Relaxed structures: I4/mmm Nd2O2Te(103) on P4mm BaTiO3(210)

2 cells of Nd2O2Te(103) on 2 of BaTiO3(210), with [010] along [001]; the film is strained by +0.5% and −0.2% in the plane and +0.4% along its normal. The learned potential PET-MAD placed the film on the substrate, for up to three pairs of terminations. DFT then relaxed up to 6 Å on each side of the interface, with the rest of the substrate held and the rest of the film rigid, and the same atoms of each slab alone.

The interface (22 Ba, 28 Nd, 94 O, 14 Te and 22 Ti atoms), relaxed in r2SCAN+rVV10:
180
Lattice="4.0379 0 0 0 17.7819 0 0 0 53.76" pbc="T T F"
O 1.963 1.147 7.052
O 1.963 10.038 7.052
Ba 4.011 5.435 7.185
Ba 4.011 14.326 7.185
O 3.969 2.899 7.841
O 3.969 11.79 7.841
O 1.975 7.042 7.906
O 1.975 15.933 7.906
Ti 2.055 2.573 8.029
Ti 2.055 11.464 8.029
Ba 0.012 0.02 8.484
Ba 0.012 8.911 8.484
O 1.955 4.552 8.639
O 1.955 13.443 8.639
Ti 2.047 6.312 9.616
O 3.962 6.265 9.648
Ti 2.047 15.203 9.616
O 3.962 15.156 9.648
O 1.974 1.81 9.691
O 1.974 10.701 9.691
O 1.954 8.04 10.534
O 1.954 16.931 10.534
Ba 0.009 3.605 10.586
Ba 0.009 12.496 10.586
O 3.939 0.886 11.414
O 3.939 9.777 11.414
Ti 2.115 0.859 11.452
O 1.971 5.321 11.453
Ti 2.115 9.75 11.452
O 1.971 14.212 11.453
O 1.974 2.667 12.323
Ba 0.013 7.113 12.323
O 1.974 11.558 12.323
Ba 0.013 16.004 12.323
O 1.974 0 13.212
Ti 2.087 4.446 13.212
O 3.953 4.446 13.212
O 1.974 8.891 13.212
Ti 2.087 13.336 13.212
O 3.953 13.336 13.212
Ba 0.013 1.778 14.101
O 1.974 6.224 14.101
Ba 0.013 10.669 14.101
O 1.974 15.115 14.101
O 1.974 3.556 14.99
Ti 2.087 8.002 14.99
O 3.953 8.002 14.99
O 1.974 12.447 14.99
Ti 2.087 16.893 14.99
O 3.953 16.893 14.99
O 1.974 0.889 15.879
Ba 0.013 5.335 15.879
O 1.974 9.78 15.879
Ba 0.013 14.225 15.879
Ti 2.087 2.667 16.768
O 3.953 2.667 16.768
O 1.974 7.113 16.768
Ti 2.087 11.558 16.768
O 3.953 11.558 16.768
O 1.974 16.004 16.768
Ba 0.013 0 17.657
O 1.974 4.446 17.657
Ba 0.013 8.891 17.657
O 1.974 13.336 17.657
O 1.974 1.778 18.547
Ti 2.087 6.224 18.547
O 3.953 6.224 18.547
O 1.974 10.669 18.547
Ti 2.087 15.115 18.547
O 3.953 15.115 18.547
Ba 0.013 3.556 19.436
O 1.974 8.002 19.436
Ba 0.013 12.447 19.436
O 1.974 16.893 19.436
Ti 2.087 0.889 20.325
O 3.953 0.889 20.325
O 1.974 5.335 20.325
Ti 2.087 9.78 20.325
O 3.953 9.78 20.325
O 1.974 14.225 20.325
Ba 0.021 7.144 21.219
Ba 0.01 16.033 21.217
O 2 2.716 21.26
O 1.943 11.602 21.254
O 1.982 0.042 22.024
O 1.948 8.931 22.027
Ti 2.151 4.482 22.091
O 3.992 4.465 22.138
Ti 2.056 13.369 22.098
O 3.885 13.346 22.161
Ba 0.066 1.745 22.922
Ba 3.966 10.634 22.916
O 1.97 6.211 23.012
O 1.95 15.107 23.019
O 3.91 7.994 23.808
O 3.973 16.881 23.791
Ti 2.095 7.944 23.943
Ti 2.133 16.838 23.941
O 2.193 3.636 24.045
O 1.775 12.522 24.027
O 2.081 0.948 24.599
O 1.877 9.831 24.6
Ba 0.091 5.398 24.868
Ba 3.978 14.309 24.873
Ti 2.165 2.426 25.521
Ti 1.82 11.316 25.512
O 1.887 7.256 25.619
O 2.063 16.147 25.623
O 3.625 11.676 25.841
O 0.357 2.781 25.852
O 2.471 1.659 27.285
O 1.51 10.558 27.279
Nd 1.388 8.123 27.765
Nd 2.587 17.01 27.775
Te 2.903 5.184 28.146
Nd 0.463 2.387 28.215
Nd 3.517 11.281 28.208
Te 1.074 14.076 28.159
O 0.601 0.076 28.57
O 3.376 8.971 28.563
O 1.2 7.583 30.113
O 2.777 16.474 30.119
Nd 1.069 5.361 30.897
Nd 3.227 8.422 30.888
Nd 2.909 14.25 30.9
Nd 0.75 17.313 30.895
Te 2.704 2.358 30.969
Te 1.271 11.247 30.968
O 3.089 6.236 31.678
O 0.889 15.126 31.68
O 0.979 4.793 33.177
O 2.998 13.684 33.177
Nd 0.978 2.46 33.877
Nd 2.998 5.751 33.928
Te 0.979 8.549 33.901
Nd 2.997 11.351 33.877
Nd 0.979 14.642 33.928
Te 2.998 17.44 33.901
O 2.997 3.413 34.632
O 0.978 12.304 34.632
O 0.979 2.001 36.13
O 2.998 10.892 36.13
Nd 2.997 8.559 36.83
Nd 0.978 17.45 36.83
Nd 2.998 2.959 36.881
Te 0.979 5.758 36.854
Nd 0.979 11.85 36.881
Te 2.998 14.649 36.854
O 2.997 0.621 37.585
O 0.978 9.512 37.585
O 2.998 8.101 39.083
O 0.979 16.991 39.083
Nd 2.998 0.167 39.834
Te 0.979 2.966 39.807
Nd 2.997 5.768 39.783
Nd 0.979 9.058 39.834
Te 2.998 11.857 39.807
Nd 0.978 14.659 39.783
O 0.978 6.72 40.538
O 2.997 15.611 40.538
O 2.997 5.333 42.082
O 0.978 14.224 42.082
Nd 2.995 3.076 42.735
Nd 0.976 11.967 42.735
Te 0.978 0.225 42.861
Nd 0.976 6.276 42.905
Te 2.997 9.116 42.861
Nd 2.995 15.166 42.905
O 0.977 3.96 43.568
O 2.996 12.851 43.568
O 2.996 2.623 45.084
O 0.977 11.514 45.084
Nd 2.99 0.391 45.827
Nd 0.975 3.551 45.841
Te 2.992 6.333 45.834
Nd 0.971 9.281 45.827
Nd 2.994 12.442 45.841
Te 0.974 15.224 45.834
O 0.977 1.28 46.545
O 2.996 10.171 46.545

The strained slab of I4/mmm Nd2O2Te(103) alone (28 Nd, 28 O and 14 Te atoms), relaxed in r2SCAN+rVV10:
70
Lattice="4.0379 0 0 0 17.7819 0 0 0 33.6" pbc="T T F"
O 2.999 1.438 7.218
O 0.981 10.329 7.218
Te 2.999 5.303 7.949
Te 0.98 14.194 7.949
Nd 0.98 2.295 7.957
Nd 0.98 8.098 7.966
Nd 2.999 11.185 7.957
Nd 2.999 16.989 7.966
O 0.98 0.096 8.68
O 2.999 8.987 8.68
O 0.981 7.66 10.194
O 2.999 16.551 10.194
Te 3 2.476 10.848
Nd 0.981 5.37 10.819
Te 0.981 11.367 10.848
Nd 3 14.261 10.819
Nd 3 8.505 10.976
Nd 0.981 17.396 10.976
O 3 6.273 11.631
O 0.981 15.164 11.631
O 0.981 4.856 13.122
O 3 13.747 13.122
Nd 0.98 2.523 13.822
Te 0.981 8.612 13.846
Nd 2.999 11.414 13.822
Te 3 17.503 13.846
Nd 3 5.814 13.874
Nd 0.981 14.705 13.874
O 2.999 3.476 14.577
O 0.98 12.367 14.577
O 0.981 2.064 16.075
O 3 10.955 16.075
Nd 3 3.022 16.827
Te 0.981 5.821 16.799
Nd 2.999 8.623 16.775
Nd 0.981 11.913 16.827
Te 3 14.712 16.799
Nd 0.98 17.513 16.775
O 2.999 0.684 17.53
O 0.98 9.575 17.53
O 3 8.164 19.028
O 0.981 17.055 19.028
Nd 2.999 5.831 19.728
Nd 0.98 14.722 19.728
Nd 3 0.23 19.78
Te 0.981 3.029 19.752
Nd 0.981 9.121 19.78
Te 3 11.92 19.752
O 0.98 6.783 20.483
O 2.999 15.674 20.483
O 2.999 5.397 22.028
O 0.98 14.287 22.028
Nd 2.997 3.139 22.68
Nd 0.978 12.03 22.68
Te 0.98 0.288 22.806
Te 2.999 9.179 22.806
Nd 0.978 6.339 22.851
Nd 2.997 15.229 22.851
O 0.979 4.023 23.513
O 2.998 12.914 23.513
O 2.998 2.686 25.03
O 0.979 11.577 25.03
Nd 2.992 0.454 25.772
Nd 0.977 3.614 25.786
Te 2.994 6.397 25.779
Nd 0.973 9.345 25.772
Nd 2.996 12.505 25.786
Te 0.976 15.288 25.779
O 0.979 1.343 26.49
O 2.998 10.234 26.49

The interface (22 Ba, 28 Nd, 94 O, 14 Te and 22 Ti atoms), relaxed in r2SCAN+rVV10:
180
Lattice="4.0379 0 0 0 17.7819 0 0 0 53.76" pbc="T T F"
O 3.878 2.6 6.944
O 3.878 11.491 6.944
Ti 2.057 2.871 7.376
O 1.995 7.292 7.387
Ti 2.057 11.762 7.376
O 1.995 16.182 7.387
Ba 4.03 8.812 8.024
Ba 4.03 17.703 8.024
O 1.975 4.438 8.122
O 1.975 13.329 8.122
O 1.952 1.781 8.777
Ti 2.083 6.333 8.832
O 1.952 10.672 8.777
Ti 2.083 15.224 8.832
O 3.945 6.262 9.057
O 3.945 15.153 9.057
O 1.95 8.058 9.935
O 1.95 16.949 9.935
Ba 0.004 3.646 9.965
Ba 0.004 12.537 9.965
O 3.93 0.906 10.728
O 3.93 9.797 10.728
Ti 2.094 0.82 10.866
O 1.968 5.273 10.879
Ti 2.094 9.711 10.866
O 1.968 14.164 10.879
Ba 0.011 7.054 11.646
Ba 0.011 15.945 11.646
O 1.96 2.625 11.651
O 1.96 11.516 11.651
O 1.974 0 12.579
Ti 2.087 4.446 12.579
O 3.953 4.446 12.579
O 1.974 8.891 12.579
Ti 2.087 13.336 12.579
O 3.953 13.336 12.579
Ba 0.013 1.778 13.468
O 1.974 6.224 13.468
Ba 0.013 10.669 13.468
O 1.974 15.115 13.468
O 1.974 3.556 14.357
Ti 2.087 8.002 14.357
O 3.953 8.002 14.357
O 1.974 12.447 14.357
Ti 2.087 16.893 14.357
O 3.953 16.893 14.357
O 1.974 0.889 15.246
Ba 0.013 5.335 15.246
O 1.974 9.78 15.246
Ba 0.013 14.225 15.246
Ti 2.087 2.667 16.135
O 3.953 2.667 16.135
O 1.974 7.113 16.135
Ti 2.087 11.558 16.135
O 3.953 11.558 16.135
O 1.974 16.004 16.135
Ba 0.013 0 17.024
O 1.974 4.446 17.024
Ba 0.013 8.891 17.024
O 1.974 13.336 17.024
O 1.974 1.778 17.913
Ti 2.087 6.224 17.913
O 3.953 6.224 17.913
O 1.974 10.669 17.913
Ti 2.087 15.115 17.913
O 3.953 15.115 17.913
Ba 0.013 3.556 18.802
O 1.974 8.002 18.802
Ba 0.013 12.447 18.802
O 1.974 16.893 18.802
Ti 2.087 0.889 19.692
O 3.953 0.889 19.692
O 1.974 5.335 19.692
Ti 2.087 9.78 19.692
O 3.953 9.78 19.692
O 1.974 14.225 19.692
O 1.963 2.689 20.602
Ba 0.016 7.128 20.582
O 1.972 11.582 20.604
Ba 0.008 16.021 20.58
O 1.962 0.033 21.422
Ti 2.106 4.48 21.45
O 1.974 8.924 21.425
Ti 2.115 13.372 21.448
O 3.929 4.439 21.51
O 3.939 13.333 21.507
Ba 4.022 1.746 22.328
O 1.969 6.198 22.34
Ba 0.015 10.64 22.332
O 1.943 15.088 22.342
Ti 2.084 7.918 23.25
O 3.983 7.967 23.179
O 3.942 16.862 23.178
O 1.94 3.578 23.33
O 2.014 12.47 23.333
Ti 2.042 16.807 23.25
O 1.893 0.848 24.167
O 2.075 9.744 24.168
Ba 4.015 5.361 24.433
Ba 0.017 14.253 24.439
Ti 2.001 2.678 24.923
O 1.973 7.16 24.928
Ti 1.993 11.574 24.927
O 1.997 16.051 24.933
O 3.861 2.512 25.19
O 0.12 11.407 25.195
Ba 0.036 8.771 25.715
Ba 3.972 17.657 25.718
O 1.81 4.014 26.133
O 2.169 12.914 26.132
O 3.755 6.071 27.169
O 0.235 14.962 27.172
Nd 3.649 3.652 27.829
Nd 0.342 12.542 27.834
Nd 1.747 6.586 28.07
Nd 2.243 15.476 28.071
Te 1.738 0.969 28.193
Te 2.26 9.86 28.192
O 1.575 4.517 28.795
O 2.416 13.407 28.797
O 3.426 3.17 30.227
O 0.566 12.061 30.229
Nd 3.231 0.956 31.03
Nd 1.386 4.025 31.023
Te 3.389 6.869 30.95
Nd 0.761 9.846 31.03
Nd 2.606 12.916 31.026
Te 0.604 15.76 30.952
O 1.196 1.817 31.803
O 2.796 10.707 31.803
O 3.005 0.401 33.3
O 0.986 9.292 33.3
Te 3.005 4.157 34.024
Nd 0.985 6.959 33.999
Te 0.986 13.048 34.024
Nd 3.004 15.85 33.999
Nd 0.986 1.359 34.051
Nd 3.005 10.25 34.051
O 3.003 7.912 34.755
O 0.985 16.803 34.755
O 0.986 6.5 36.253
O 3.005 15.391 36.253
Te 3.005 1.366 36.977
Nd 0.985 4.168 36.953
Nd 3.005 7.458 37.004
Te 0.986 10.257 36.977
Nd 3.004 13.058 36.953
Nd 0.986 16.349 37.004
O 3.003 5.12 37.708
O 0.985 14.011 37.708
O 0.986 3.709 39.206
O 3.005 12.6 39.206
Nd 0.985 1.376 39.906
Te 0.986 7.465 39.93
Nd 3.004 10.267 39.906
Te 3.005 16.356 39.93
Nd 3.005 4.666 39.957
Nd 0.986 13.557 39.957
O 3.003 2.329 40.661
O 0.985 11.219 40.661
O 0.985 0.942 42.205
O 3.004 9.832 42.205
Nd 3.002 7.575 42.858
Nd 0.983 16.466 42.858
Nd 3.002 1.884 43.028
Te 0.985 4.724 42.984
Nd 0.983 10.774 43.028
Te 3.004 13.615 42.984
O 0.984 8.459 43.691
O 3.003 17.35 43.691
O 3.003 7.122 45.207
O 0.984 16.013 45.207
Nd 2.997 4.89 45.949
Nd 0.978 13.781 45.949
Te 0.98 1.942 45.957
Nd 0.982 8.05 45.964
Te 2.999 10.833 45.957
Nd 3.001 16.942 45.964
O 0.984 5.779 46.668
O 3.003 14.67 46.668
